Relaxed structures: I41/amd Sn(100) on Im-3m Mo(110)

3 cells of Sn(100) on 8 of Mo(110), with [001] along [001]; the film is strained by +1.7% and −1.1% in the plane and −0.4% along its normal. The learned potential PET-MAD placed the film on the substrate, for up to three pairs of terminations. DFT then relaxed up to 6 Å on each side of the interface, with the rest of the substrate held and the rest of the film rigid, and the same atoms of each slab alone.

The interface (Mo48Sn24), relaxed in r2SCAN+rVV10:
72
Lattice="1.818 2.571 0 -14.5438 10.284 0 0 0 35.84" pbc="T T F"
Mo -1.819 1.288 6.921
Mo 0.908 1.288 6.921
Mo -5.455 3.859 6.921
Mo -2.728 3.859 6.921
Mo -9.091 6.43 6.921
Mo -6.364 6.43 6.921
Mo -12.727 9.001 6.921
Mo -10 9.001 6.921
Mo 0 0 9.042
Mo -3.636 2.571 9.042
Mo -0.909 2.571 9.042
Mo -7.272 5.142 9.042
Mo -4.545 5.142 9.042
Mo -10.908 7.713 9.042
Mo -8.181 7.713 9.042
Mo -11.817 10.284 9.042
Mo -1.818 1.285 11.267
Mo 0.909 1.285 11.267
Mo -5.454 3.857 11.267
Mo -2.727 3.857 11.267
Mo -9.09 6.427 11.267
Mo -6.363 6.428 11.267
Mo -12.726 8.998 11.267
Mo -9.999 8.998 11.267
Mo 0.002 0.002 13.496
Mo -3.635 2.574 13.496
Mo -0.907 2.574 13.492
Mo -4.544 5.144 13.497
Mo -8.181 7.713 13.491
Mo -5.454 7.712 13.496
Mo -11.816 10.286 13.497
Mo -9.091 10.284 13.496
Mo -1.814 1.291 15.702
Mo 0.901 1.297 15.713
Mo -5.451 3.86 15.718
Mo -2.714 3.853 15.713
Mo -6.374 6.433 15.712
Mo -12.724 9.003 15.718
Mo -9.99 8.99 15.712
Mo -7.274 8.997 15.701
Mo 0.001 0.01 17.921
Mo -3.627 2.576 17.921
Mo -0.899 2.586 17.893
Mo -4.539 5.151 17.862
Mo -8.182 7.712 17.891
Mo -5.464 7.709 17.919
Mo -11.811 10.293 17.862
Mo -9.091 10.273 17.919
Sn -1.809 1.301 20.235
Sn -3.269 4.264 20.244
Sn -5.824 6.021 20.244
Sn -7.28 8.99 20.239
Sn -10.564 9.373 20.244
Sn -13.072 11.196 20.244
Sn -1.557 1.656 23.164
Sn -3.447 4.031 23.171
Sn -5.978 5.76 23.19
Sn -8.835 6.79 23.195
Sn -10.758 9.141 23.19
Sn -13.232 10.951 23.171
Sn -0.251 3.502 26.125
Sn -2.881 4.923 26.129
Sn -5.099 6.93 26.125
Sn -7.729 8.351 26.129
Sn -9.947 10.358 26.125
Sn -12.577 11.779 26.129
Sn -1.272 2.059 28.863
Sn -3.668 3.81 28.871
Sn -6.12 5.487 28.863
Sn -8.516 7.238 28.871
Sn -10.968 8.915 28.863
Sn -13.364 10.666 28.871

The strained slab of I41/amd Sn(100) alone (Sn24), relaxed in r2SCAN+rVV10:
24
Lattice="1.818 2.571 0 -14.5438 10.284 0 0 0 21.6" pbc="T T F"
Sn -0.312 3.422 6.607
Sn -2.73 5.144 6.611
Sn -5.162 6.848 6.607
Sn -7.579 8.572 6.611
Sn -10.009 10.278 6.608
Sn -12.425 12.002 6.611
Sn -1.31 2.012 9.315
Sn -3.549 3.987 9.318
Sn -6.159 5.437 9.314
Sn -8.398 7.413 9.318
Sn -11.007 8.867 9.315
Sn -13.248 10.839 9.318
Sn -0.214 3.563 12.266
Sn -2.844 4.984 12.27
Sn -5.062 6.991 12.266
Sn -7.692 8.412 12.27
Sn -9.91 10.419 12.266
Sn -12.54 11.84 12.27
Sn -1.236 2.12 15.005
Sn -3.631 3.871 15.012
Sn -6.083 5.548 15.005
Sn -8.479 7.299 15.012
Sn -10.931 8.976 15.005
Sn -13.327 10.727 15.012
